Relaxed structures: Cmcm Y3Ge4(001) on Pnma NiSi(001)

5 cells of Y3Ge4(001) on 6 of NiSi(001), with [010] along [100]; the film is strained by −1.8% and −3.9% in the plane and +2.4% along its normal. The learned potential PET-MAD placed the film on the substrate, for up to three pairs of terminations. DFT then relaxed up to 6 Å on each side of the interface, with the rest of the substrate held and the rest of the film rigid, and the same atoms of each slab alone.

The interface (40 Ge, 60 Ni, 60 Si and 30 Y atoms), relaxed in r2SCAN+rVV10:
190
Lattice="0 10.218 0 -9.9855 -5.109 0 0 0 40.32" pbc="T T F"
Si -7.488 0.936 6.637
Si -4.159 0.936 6.637
Si -0.831 0.936 6.637
Si -7.488 6.045 6.637
Si -4.159 6.045 6.637
Si -0.831 6.045 6.637
Ni -9.154 -2.687 7.054
Ni -5.825 -2.687 7.054
Ni -9.154 2.422 7.054
Ni -5.825 2.422 7.054
Ni -2.497 2.421 7.054
Ni -2.497 7.53 7.054
Ni -9.153 -0.087 7.716
Ni -5.824 -0.087 7.716
Ni -2.496 -0.087 7.716
Ni -9.153 5.022 7.716
Ni -5.824 5.022 7.716
Ni -2.496 5.022 7.716
Si -7.489 -1.646 8.192
Si -4.161 -1.646 8.192
Si -7.489 3.463 8.192
Si -4.161 3.463 8.192
Si -0.832 3.463 8.192
Si -0.832 8.572 8.192
Si -9.153 -3.497 9.209
Si -9.153 1.612 9.209
Si -5.825 1.612 9.209
Si -2.496 1.612 9.209
Si -5.825 6.721 9.209
Si -2.496 6.721 9.209
Ni -7.489 0.024 9.764
Ni -4.161 0.024 9.764
Ni -0.832 0.024 9.764
Ni -7.489 5.133 9.764
Ni -4.161 5.133 9.764
Ni -0.832 5.133 9.764
Ni -7.489 -2.51 10.425
Ni -7.489 2.599 10.425
Ni -4.161 2.599 10.425
Ni -0.832 2.599 10.425
Ni -4.161 7.708 10.425
Ni -0.832 7.708 10.425
Si -9.153 -0.916 11.021
Si -5.824 -0.916 11.021
Si -2.496 -0.916 11.021
Si -9.153 4.193 11.021
Si -5.824 4.193 11.021
Si -2.496 4.193 11.021
Si -7.489 0.914 11.936
Si -4.161 0.914 11.936
Si -0.832 0.914 11.936
Si -7.489 6.023 11.936
Si -4.161 6.023 11.936
Si -0.832 6.023 11.936
Ni -9.153 -2.595 12.524
Ni -5.825 -2.595 12.524
Ni -9.153 2.513 12.524
Ni -5.825 2.513 12.524
Ni -2.496 2.513 12.524
Ni -2.496 7.622 12.524
Ni -9.153 -0.041 13.207
Ni -5.825 -0.041 13.207
Ni -2.496 -0.041 13.207
Ni -9.153 5.068 13.207
Ni -5.825 5.068 13.207
Ni -2.496 5.068 13.207
Si -7.489 -1.64 13.796
Si -4.161 -1.64 13.796
Si -7.489 3.469 13.796
Si -4.161 3.469 13.796
Si -0.832 3.469 13.796
Si -0.832 8.578 13.796
Si -9.175 -3.459 14.727
Si -9.154 1.625 14.735
Si -5.805 1.618 14.727
Si -2.512 1.65 14.71
Si -2.518 6.733 14.726
Si -5.811 6.765 14.72
Ni -7.475 5.151 15.248
Ni -0.87 0.055 15.277
Ni -4.195 5.147 15.343
Ni -4.098 0.005 15.376
Ni -7.478 0.058 15.369
Ni -0.853 5.131 15.359
Ni -7.484 -2.454 15.942
Ni -7.472 2.569 16.028
Ni -4.164 2.55 15.982
Ni -0.87 2.637 15.967
Ni -0.85 7.641 15.971
Ni -4.152 7.682 16.003
Si -9.202 4.111 16.454
Si -2.409 -0.981 16.643
Si -9.152 -0.902 16.637
Si -5.795 -0.919 16.624
Si -5.827 4.158 16.581
Si -2.571 4.197 16.622
Si -7.553 6.09 17.381
Si -4.012 0.781 17.621
Si -0.831 1.113 17.57
Si -0.863 5.904 17.587
Si -7.499 0.909 17.655
Si -4.248 6.089 17.679
Ni -9.073 -2.567 18.119
Ni -5.91 -2.581 18.122
Ni -5.617 2.38 18.103
Ni -2.666 2.532 18.127
Ni -2.388 7.514 18.081
Ni -9.571 2.519 18.231
Si -7.57 3.378 18.426
Ni -9.165 5.082 18.49
Ni -6.123 5.071 18.72
Ni -2.191 -0.153 18.787
Ni -9.149 -0.118 18.838
Ni -5.772 -0.12 18.799
Ni -2.562 5.002 18.799
Si -3.964 -1.559 19.187
Si -4.411 3.788 19.327
Si -0.94 3.448 19.377
Si -7.417 -1.647 19.651
Si -9.406 3.667 20.215
Y -7.36 1.489 20.715
Y -1.231 6.631 20.736
Y -3.417 1.504 20.782
Y -9.372 -3.647 20.862
Y -5.183 6.593 20.867
Ge -7.113 4.396 20.958
Ge -5.375 -0.704 21.127
Ge -1.595 -0.689 21.098
Ge -9.301 -0.686 21.169
Ge -3.049 4.42 21.184
Ge -5.359 0.932 23.046
Ge -7.302 5.983 23.01
Y -7.314 -1.432 23.091
Ge -9.292 0.925 23.102
Ge -1.37 0.892 23.068
Y -9.32 3.717 23.075
Y -5.262 3.713 23.114
Ge -3.264 6.043 23.075
Y -3.362 -1.409 23.192
Y -1.259 3.675 23.18
Ge -9.27 -0.677 25.131
Ge -5.335 -0.665 25.129
Ge -7.289 4.427 25.082
Ge -3.307 4.433 25.126
Ge -1.307 9.535 25.123
Y -9.29 -3.641 25.326
Y -7.307 1.497 25.336
Y -3.314 1.474 25.336
Y -5.316 6.579 25.325
Y -1.298 6.587 25.341
Ge -7.3 -1.848 26.691
Ge -9.297 3.261 26.691
Ge -5.303 3.261 26.691
Ge -1.308 3.261 26.691
Ge -3.305 8.37 26.691
Y -9.297 -0.089 28.065
Y -5.302 -0.089 28.065
Y -1.308 -0.089 28.065
Y -7.3 5.02 28.065
Y -3.305 5.02 28.065
Ge -9.297 -3.04 28.286
Ge -7.3 2.069 28.286
Ge -3.306 2.068 28.286
Ge -5.303 7.177 28.286
Ge -1.309 7.177 28.286
Y -7.301 -2.321 30.287
Y -9.298 2.788 30.287
Y -5.304 2.788 30.287
Y -1.31 2.788 30.287
Y -3.307 7.897 30.287
Ge -9.294 -4.649 30.352
Ge -7.297 0.46 30.352
Ge -3.303 0.46 30.352
Ge -5.3 5.569 30.352
Ge -1.306 5.569 30.352
Ge -9.301 -3.045 32.317
Ge -7.304 2.064 32.317
Ge -3.31 2.064 32.317
Ge -5.307 7.173 32.317
Ge -1.313 7.173 32.317
Y -9.297 -0.14 32.59
Y -5.303 -0.14 32.59
Y -1.309 -0.14 32.59
Y -7.3 4.969 32.59
Y -3.306 4.969 32.59
Ge -7.3 -2.369 33.691
Ge -9.297 2.74 33.691
Ge -5.303 2.74 33.691
Ge -1.309 2.74 33.691
Ge -3.306 7.849 33.691

The strained slab of Cmcm Y3Ge4(001) alone (40 Ge and 30 Y atoms), relaxed in r2SCAN+rVV10:
70
Lattice="0 10.218 0 -9.9855 -5.109 0 0 0 25.92" pbc="T T F"
Y -9.315 -3.635 6.619
Y -7.318 1.474 6.619
Y -3.324 1.474 6.619
Y -5.321 6.583 6.619
Y -1.326 6.583 6.619
Ge -9.32 -0.647 6.661
Ge -5.326 -0.647 6.661
Ge -1.331 -0.647 6.661
Ge -7.323 4.462 6.661
Ge -3.328 4.462 6.661
Ge -9.309 0.893 8.67
Ge -5.315 0.893 8.67
Ge -1.321 0.893 8.67
Ge -7.312 6.002 8.67
Ge -3.318 6.002 8.67
Y -7.317 -1.396 8.76
Y -3.323 -1.396 8.76
Y -9.314 3.713 8.76
Y -5.32 3.713 8.76
Y -1.325 3.713 8.76
Ge -9.321 -0.713 10.781
Ge -5.327 -0.713 10.781
Ge -7.324 4.396 10.781
Ge -3.33 4.396 10.781
Ge -1.333 9.505 10.781
Y -9.313 -3.675 10.981
Y -7.316 1.434 10.981
Y -3.322 1.434 10.981
Y -5.319 6.543 10.981
Y -1.325 6.543 10.981
Ge -7.315 -1.881 12.337
Ge -9.312 3.228 12.337
Ge -5.318 3.228 12.337
Ge -1.324 3.228 12.337
Ge -3.321 8.337 12.337
Y -9.312 -0.121 13.711
Y -5.318 -0.121 13.711
Y -1.324 -0.121 13.711
Y -7.315 4.988 13.711
Y -3.321 4.988 13.711
Ge -9.313 -3.073 13.932
Ge -7.316 2.036 13.932
Ge -3.321 2.036 13.932
Ge -5.319 7.145 13.932
Ge -1.324 7.145 13.932
Y -7.317 -2.354 15.933
Y -9.314 2.755 15.933
Y -5.32 2.755 15.933
Y -1.325 2.755 15.933
Y -3.322 7.864 15.933
Ge -9.31 -4.682 15.998
Ge -7.313 0.427 15.998
Ge -3.319 0.427 15.998
Ge -5.316 5.536 15.998
Ge -1.321 5.536 15.998
Ge -9.317 -3.078 17.963
Ge -7.32 2.031 17.963
Ge -3.326 2.031 17.963
Ge -5.323 7.14 17.963
Ge -1.329 7.14 17.963
Y -9.313 -0.173 18.236
Y -5.319 -0.173 18.236
Y -1.324 -0.173 18.236
Y -7.316 4.936 18.236
Y -3.322 4.936 18.236
Ge -7.316 -2.401 19.337
Ge -9.313 2.708 19.337
Ge -5.319 2.708 19.337
Ge -1.324 2.708 19.337
Ge -3.321 7.816 19.337

The interface (40 Ge, 60 Ni, 60 Si and 30 Y atoms), relaxed in r2SCAN+rVV10:
190
Lattice="0 10.218 0 -9.9855 -5.109 0 0 0 40.32" pbc="T T F"
Si -7.488 0.936 6.763
Si -4.159 0.936 6.763
Si -0.831 0.936 6.763
Si -7.488 6.045 6.763
Si -4.159 6.045 6.763
Si -0.831 6.045 6.763
Ni -9.154 -2.687 7.18
Ni -5.825 -2.687 7.18
Ni -9.154 2.422 7.18
Ni -5.825 2.422 7.18
Ni -2.497 2.421 7.18
Ni -2.497 7.53 7.18
Ni -9.153 -0.087 7.842
Ni -5.824 -0.087 7.842
Ni -2.496 -0.087 7.842
Ni -9.153 5.022 7.842
Ni -5.824 5.022 7.842
Ni -2.496 5.022 7.842
Si -7.489 -1.646 8.318
Si -4.161 -1.646 8.318
Si -7.489 3.463 8.318
Si -4.161 3.463 8.318
Si -0.832 3.463 8.318
Si -0.832 8.572 8.318
Si -9.153 -3.497 9.335
Si -9.153 1.612 9.335
Si -5.825 1.612 9.335
Si -2.496 1.612 9.335
Si -5.825 6.721 9.335
Si -2.496 6.721 9.335
Ni -7.489 0.024 9.89
Ni -4.161 0.024 9.89
Ni -0.832 0.024 9.89
Ni -7.489 5.133 9.89
Ni -4.161 5.133 9.89
Ni -0.832 5.133 9.89
Ni -7.489 -2.51 10.55
Ni -7.489 2.599 10.55
Ni -4.161 2.599 10.55
Ni -0.832 2.599 10.55
Ni -4.161 7.708 10.55
Ni -0.832 7.708 10.55
Si -9.153 -0.916 11.147
Si -5.824 -0.916 11.147
Si -2.496 -0.916 11.147
Si -9.153 4.193 11.147
Si -5.824 4.193 11.147
Si -2.496 4.193 11.147
Si -7.489 0.914 12.062
Si -4.161 0.914 12.062
Si -0.832 0.914 12.062
Si -7.489 6.023 12.062
Si -4.161 6.023 12.062
Si -0.832 6.023 12.062
Ni -9.153 -2.595 12.65
Ni -5.825 -2.595 12.65
Ni -9.153 2.513 12.65
Ni -5.825 2.513 12.65
Ni -2.496 2.513 12.65
Ni -2.496 7.622 12.65
Ni -9.153 -0.041 13.333
Ni -5.825 -0.041 13.333
Ni -2.496 -0.041 13.333
Ni -9.153 5.068 13.333
Ni -5.825 5.068 13.333
Ni -2.496 5.068 13.333
Si -7.489 -1.64 13.921
Si -4.161 -1.64 13.921
Si -7.489 3.469 13.921
Si -4.161 3.469 13.921
Si -0.832 3.469 13.921
Si -0.832 8.578 13.921
Si -9.151 -3.479 14.859
Si -9.125 1.64 14.855
Si -5.851 1.636 14.851
Si -2.502 1.632 14.862
Si -5.801 6.744 14.852
Si -2.53 6.75 14.856
Ni -7.466 5.138 15.449
Ni -0.839 5.152 15.377
Ni -7.483 0.027 15.469
Ni -4.19 0.027 15.456
Ni -0.835 0.047 15.47
Ni -4.164 5.136 15.471
Ni -0.834 7.765 16.048
Ni -7.466 -2.516 16.082
Ni -7.481 2.561 16.149
Ni -4.189 2.587 16.085
Ni -0.829 2.558 16.132
Ni -4.172 7.672 16.152
Si -9.153 -0.923 16.696
Si -2.506 -0.906 16.745
Si -9.147 4.199 16.741
Si -2.501 4.179 16.698
Si -5.853 -0.921 16.769
Si -5.803 4.189 16.762
Si -0.839 6.076 17.46
Si -4.203 0.875 17.639
Si -7.446 5.99 17.623
Si -0.825 0.975 17.8
Si -7.571 1.053 17.92
Si -4.093 6.166 17.928
Ni -8.966 -2.623 18.194
Ni -2.685 2.482 18.199
Ni -5.967 -2.584 18.283
Ni -9.343 2.55 18.258
Ni -5.686 2.526 18.278
Ni -2.315 7.664 18.259
Ni -5.781 -0.07 18.921
Ni -9.46 -0.046 18.862
Ni -2.548 -0.034 18.887
Ni -5.893 5.032 18.919
Ni -9.078 5.071 18.885
Ni -2.204 5.061 18.863
Si -0.834 3.256 19.099
Si -4.162 -1.659 19.406
Si -7.656 -1.25 19.379
Si -7.491 3.427 19.406
Si -4.01 3.856 19.37
Si -0.829 8.775 19.719
Ge -0.831 4.561 21.037
Y -6.987 -3.548 21.1
Y -4.653 1.56 21.087
Ge -2.771 -0.725 21.241
Y -0.834 1.421 21.207
Ge -8.88 4.383 21.242
Ge -6.537 -0.601 21.318
Y -8.7 1.465 21.254
Ge -5.102 4.51 21.32
Y -2.937 6.583 21.256
Ge -8.852 -2.061 22.864
Ge -4.888 -2.108 22.867
Ge -6.742 3.007 22.852
Ge -2.787 3.051 22.862
Ge -0.823 8.021 22.937
Y -0.829 4.922 24.026
Y -6.811 -0.187 24.117
Y -2.827 -0.232 24.072
Y -8.813 4.878 24.071
Y -4.828 4.924 24.121
Ge -6.866 -3.141 24.27
Ge -8.797 1.931 24.329
Ge -4.776 1.967 24.266
Ge -0.831 1.977 24.256
Ge -2.841 7.04 24.331
Y -8.812 -2.393 26.32
Y -4.817 -2.393 26.32
Ge -8.813 0.41 26.319
Ge -4.819 0.41 26.319
Ge -0.825 0.41 26.319
Y -6.815 2.716 26.32
Y -2.82 2.716 26.32
Ge -6.816 5.519 26.319
Ge -2.822 5.519 26.319
Y -0.823 7.825 26.32
Ge -6.815 -3.128 28.357
Ge -8.812 1.981 28.357
Ge -4.818 1.98 28.357
Ge -0.824 1.98 28.357
Ge -2.821 7.089 28.357
Y -6.815 -0.176 28.579
Y -2.821 -0.176 28.579
Y -8.812 4.933 28.579
Y -4.818 4.933 28.579
Y -0.824 4.933 28.579
Ge -8.812 -1.916 29.969
Ge -4.818 -1.916 29.969
Ge -6.815 3.193 29.969
Ge -2.821 3.193 29.969
Ge -0.824 8.302 29.969
Y -8.812 1.444 31.331
Y -4.818 1.444 31.331
Y -0.824 1.444 31.331
Y -6.815 6.553 31.331
Y -2.821 6.553 31.331
Ge -6.817 -0.723 31.575
Ge -2.823 -0.723 31.575
Ge -8.814 4.386 31.575
Ge -4.82 4.386 31.575
Ge -0.826 4.386 31.575
Ge -8.811 -4.339 33.623
Y -8.811 -1.402 33.631
Y -4.817 -1.402 33.631
Ge -6.813 0.77 33.623
Ge -2.819 0.77 33.623
Y -6.814 3.707 33.631
Y -2.82 3.707 33.631
Ge -4.816 5.879 33.623
Ge -0.822 5.879 33.623
Y -0.823 8.816 33.631

The strained slab of Cmcm Y3Ge4(001) alone (40 Ge and 30 Y atoms), relaxed in r2SCAN+rVV10:
70
Lattice="0 10.218 0 -9.9855 -5.109 0 0 0 25.92" pbc="T T F"
Ge -6.819 -0.531 6.572
Ge -2.826 -0.532 6.573
Ge -8.818 4.578 6.571
Ge -4.823 4.579 6.568
Ge -0.828 4.578 6.569
Y -8.807 1.587 7.116
Y -4.813 1.586 7.117
Y -0.82 1.586 7.116
Y -6.811 6.695 7.115
Y -2.816 6.696 7.115
Ge -8.812 -1.467 7.867
Ge -4.817 -1.468 7.871
Ge -6.814 3.643 7.865
Ge -2.82 3.643 7.864
Ge -0.822 8.75 7.87
Y -6.819 -0.209 9.772
Y -2.824 -0.209 9.773
Y -8.815 4.9 9.772
Y -4.821 4.9 9.771
Y -0.827 4.9 9.771
Ge -6.812 -3.172 10.086
Ge -8.809 1.937 10.086
Ge -4.815 1.937 10.086
Ge -0.82 1.937 10.086
Ge -2.818 7.046 10.086
Y -8.812 -2.434 12.043
Y -4.818 -2.434 12.043
Ge -8.814 0.368 12.043
Ge -4.82 0.369 12.043
Ge -0.826 0.368 12.043
Y -6.815 2.675 12.043
Y -2.821 2.675 12.043
Ge -6.817 5.478 12.043
Ge -2.823 5.478 12.043
Y -0.824 7.784 12.043
Ge -6.816 -3.17 14.081
Ge -8.813 1.939 14.081
Ge -4.819 1.939 14.081
Ge -0.825 1.939 14.081
Ge -2.822 7.048 14.081
Y -6.816 -0.217 14.303
Y -2.821 -0.217 14.303
Y -8.813 4.892 14.303
Y -4.819 4.892 14.303
Y -0.824 4.892 14.303
Ge -8.813 -1.957 15.692
Ge -4.819 -1.957 15.692
Ge -6.816 3.151 15.692
Ge -2.822 3.152 15.692
Ge -0.825 8.261 15.692
Y -8.813 1.403 17.055
Y -4.819 1.403 17.055
Y -0.824 1.403 17.055
Y -6.816 6.511 17.055
Y -2.821 6.511 17.055
Ge -6.818 -0.764 17.298
Ge -2.824 -0.764 17.298
Ge -8.815 4.345 17.298
Ge -4.821 4.345 17.298
Ge -0.827 4.345 17.298
Ge -8.811 -4.38 19.347
Ge -6.814 0.729 19.347
Ge -2.82 0.729 19.347
Ge -4.817 5.838 19.347
Ge -0.823 5.838 19.347
Y -8.812 -1.443 19.354
Y -4.818 -1.443 19.354
Y -6.815 3.666 19.354
Y -2.821 3.666 19.354
Y -0.824 8.775 19.354

The interface (40 Ge, 60 Ni, 60 Si and 30 Y atoms), relaxed in r2SCAN+rVV10:
190
Lattice="0 10.218 0 -9.9855 -5.109 0 0 0 40.32" pbc="T T F"
Si -7.488 0.936 6.817
Si -4.159 0.936 6.817
Si -0.831 0.936 6.817
Si -7.488 6.045 6.817
Si -4.159 6.045 6.817
Si -0.831 6.045 6.817
Ni -9.154 -2.687 7.233
Ni -5.825 -2.687 7.233
Ni -9.154 2.422 7.233
Ni -5.825 2.422 7.233
Ni -2.497 2.421 7.233
Ni -2.497 7.53 7.233
Ni -9.153 -0.087 7.896
Ni -5.824 -0.087 7.896
Ni -2.496 -0.087 7.896
Ni -9.153 5.022 7.896
Ni -5.824 5.022 7.896
Ni -2.496 5.022 7.896
Si -7.489 -1.646 8.371
Si -4.161 -1.646 8.371
Si -7.489 3.463 8.371
Si -4.161 3.463 8.371
Si -0.832 3.463 8.371
Si -0.832 8.572 8.371
Si -9.153 -3.497 9.388
Si -9.153 1.612 9.388
Si -5.825 1.612 9.388
Si -2.496 1.612 9.388
Si -5.825 6.721 9.388
Si -2.496 6.721 9.388
Ni -7.489 0.024 9.943
Ni -4.161 0.024 9.943
Ni -0.832 0.024 9.943
Ni -7.489 5.133 9.943
Ni -4.161 5.133 9.943
Ni -0.832 5.133 9.943
Ni -7.489 -2.51 10.604
Ni -7.489 2.599 10.604
Ni -4.161 2.599 10.604
Ni -0.832 2.599 10.604
Ni -4.161 7.708 10.604
Ni -0.832 7.708 10.604
Si -9.153 -0.916 11.201
Si -5.824 -0.916 11.201
Si -2.496 -0.916 11.201
Si -9.153 4.193 11.201
Si -5.824 4.193 11.201
Si -2.496 4.193 11.201
Si -7.489 0.914 12.115
Si -4.161 0.914 12.115
Si -0.832 0.914 12.115
Si -7.489 6.023 12.115
Si -4.161 6.023 12.115
Si -0.832 6.023 12.115
Ni -9.153 -2.595 12.704
Ni -5.825 -2.595 12.704
Ni -9.153 2.513 12.704
Ni -5.825 2.513 12.704
Ni -2.496 2.513 12.704
Ni -2.496 7.622 12.704
Ni -9.153 -0.041 13.386
Ni -5.825 -0.041 13.386
Ni -2.496 -0.041 13.386
Ni -9.153 5.068 13.386
Ni -5.825 5.068 13.386
Ni -2.496 5.068 13.386
Si -7.489 -1.64 13.975
Si -4.161 -1.64 13.975
Si -7.489 3.469 13.975
Si -4.161 3.469 13.975
Si -0.832 3.469 13.975
Si -0.832 8.578 13.975
Si -9.135 -3.474 14.909
Si -9.176 1.638 14.911
Si -5.837 1.641 14.913
Si -2.486 1.639 14.912
Si -5.797 6.754 14.895
Si -2.527 6.755 14.893
Ni -7.471 0.039 15.514
Ni -4.164 0.015 15.508
Ni -0.853 0.038 15.515
Ni -7.48 5.152 15.472
Ni -4.156 5.152 15.512
Ni -0.84 5.152 15.477
Ni -7.427 -2.499 16.143
Ni -7.539 2.578 16.15
Ni -4.159 2.588 16.131
Ni -0.9 7.719 16.146
Ni -0.783 2.575 16.151
Ni -4.16 7.685 16.224
Si -5.825 4.185 16.734
Si -2.493 4.184 16.74
Si -9.139 -0.91 16.762
Si -9.168 4.202 16.762
Si -5.828 -0.917 16.851
Si -2.499 -0.912 16.854
Si -7.444 6.014 17.641
Si -0.873 6.016 17.649
Si -4.164 0.912 17.671
Si -7.55 0.96 17.769
Si -0.769 0.951 17.773
Si -4.158 6.041 17.813
Ni -5.829 2.488 18.131
Ni -2.488 2.486 18.134
Ni -8.946 -2.564 18.237
Ni -9.364 2.547 18.238
Ni -5.897 -2.592 18.44
Ni -2.424 7.628 18.449
Ni -9.26 -0.05 18.938
Ni -9.028 5.055 18.936
Ni -5.794 -0.01 18.998
Ni -2.539 -0.009 18.999
Ni -5.902 4.945 18.961
Ni -2.417 4.948 18.966
Si -4.159 3.479 19.346
Si -7.528 3.336 19.357
Si -0.786 3.342 19.358
Si -4.162 -1.496 19.682
Si -7.525 -1.364 19.688
Si -0.79 8.881 19.684
Ge -4.173 1.351 20.54
Ge -6.102 6.585 20.648
Ge -2.236 6.591 20.655
Ge -8.277 1.562 20.831
Ge -0.073 1.562 20.84
Y -4.169 4.718 21.942
Y -8.12 4.753 21.897
Y -0.219 4.755 21.906
Ge -8.042 -2.497 22.035
Ge -4.173 7.65 21.973
Ge -0.296 7.724 22.026
Y -6.137 -0.229 22.08
Y -2.211 -0.228 22.078
Ge -6.147 2.672 22.315
Ge -2.187 2.672 22.316
Y -6.144 -3.135 24.2
Ge -8.201 -0.839 24.197
Y -8.204 1.951 24.218
Y -0.137 1.95 24.226
Ge -6.175 4.287 24.237
Ge -2.175 4.289 24.235
Y -2.2 7.081 24.196
Ge -0.151 9.375 24.196
Ge -4.174 -0.811 24.266
Y -4.17 1.952 24.305
Ge -8.165 -2.407 26.246
Ge -6.168 2.702 26.246
Ge -2.173 2.702 26.246
Ge -4.17 7.811 26.246
Ge -0.176 7.811 26.246
Y -6.167 -0.25 26.468
Y -2.173 -0.25 26.468
Y -8.165 4.859 26.468
Y -4.17 4.859 26.468
Y -0.176 4.859 26.468
Ge -8.165 1.505 27.847
Ge -4.171 1.505 27.847
Ge -0.176 1.504 27.847
Ge -6.168 6.613 27.847
Ge -2.174 6.613 27.847
Y -8.164 -1.859 29.221
Y -4.17 -1.859 29.221
Y -6.167 3.25 29.221
Y -2.173 3.25 29.221
Y -0.176 8.359 29.221
Ge -6.168 0.297 29.418
Ge -2.174 0.297 29.418
Ge -8.165 5.406 29.418
Ge -4.171 5.406 29.418
Ge -0.177 5.406 29.418
Ge -6.166 -1.298 31.512
Y -8.163 0.993 31.464
Y -4.169 0.993 31.464
Y -0.175 0.993 31.464
Ge -8.163 3.811 31.512
Ge -4.169 3.811 31.512
Ge -0.175 3.811 31.512
Y -6.166 6.102 31.464
Y -2.172 6.102 31.464
Ge -2.172 8.92 31.512
Ge -6.17 0.26 33.547
Ge -2.176 0.26 33.547
Ge -8.167 5.369 33.547
Ge -4.173 5.369 33.547
Ge -0.179 5.369 33.547
Y -8.164 -1.845 33.599
Y -4.17 -1.845 33.599
Y -6.167 3.264 33.599
Y -2.172 3.264 33.599
Y -0.175 8.373 33.599

The strained slab of Cmcm Y3Ge4(001) alone (40 Ge and 30 Y atoms), relaxed in r2SCAN+rVV10:
70
Lattice="0 10.218 0 -9.9855 -5.109 0 0 0 25.92" pbc="T T F"
Ge -8.19 1.754 6.711
Ge -4.196 1.754 6.711
Ge -0.201 1.753 6.711
Ge -6.193 6.861 6.711
Ge -2.198 6.862 6.711
Ge -8.187 -2.303 7.756
Y -6.18 -0.208 7.76
Y -2.186 -0.208 7.761
Ge -6.19 2.805 7.757
Ge -2.196 2.805 7.757
Y -8.178 4.901 7.761
Y -4.183 4.901 7.761
Y -0.189 4.901 7.761
Ge -4.193 7.914 7.755
Ge -0.199 7.914 7.756
Y -6.176 -3.142 9.973
Ge -8.157 -0.846 9.963
Ge -4.163 -0.846 9.963
Y -8.173 1.967 9.973
Y -4.179 1.966 9.973
Y -0.184 1.967 9.973
Ge -6.16 4.263 9.964
Ge -2.166 4.263 9.963
Y -2.182 7.076 9.973
Ge -0.168 9.372 9.963
Ge -8.163 -2.417 11.985
Ge -6.166 2.692 11.985
Ge -2.172 2.692 11.985
Ge -4.169 7.8 11.985
Ge -0.175 7.8 11.985
Y -6.166 -0.261 12.207
Y -2.172 -0.261 12.207
Y -8.163 4.848 12.207
Y -4.169 4.848 12.207
Y -0.175 4.848 12.207
Ge -8.164 1.494 13.585
Ge -4.169 1.494 13.585
Ge -0.175 1.494 13.585
Ge -6.167 6.603 13.585
Ge -2.172 6.603 13.585
Y -8.163 -1.87 14.96
Y -4.169 -1.87 14.96
Y -6.166 3.239 14.96
Y -2.172 3.239 14.96
Y -0.174 8.348 14.96
Ge -6.167 0.287 15.157
Ge -2.173 0.287 15.157
Ge -8.164 5.396 15.157
Ge -4.17 5.396 15.157
Ge -0.175 5.396 15.157
Y -8.162 0.983 17.202
Y -4.168 0.983 17.202
Y -0.174 0.983 17.202
Y -6.165 6.092 17.202
Y -2.171 6.092 17.202
Ge -6.165 -1.308 17.251
Ge -8.162 3.801 17.251
Ge -4.168 3.801 17.251
Ge -0.173 3.801 17.251
Ge -2.171 8.91 17.251
Y -8.162 -1.855 19.338
Y -4.168 -1.855 19.338
Ge -6.169 0.249 19.285
Ge -2.175 0.249 19.285
Y -6.165 3.254 19.338
Y -2.171 3.254 19.338
Ge -8.166 5.358 19.285
Ge -4.172 5.358 19.285
Ge -0.178 5.358 19.285
Y -0.174 8.363 19.338
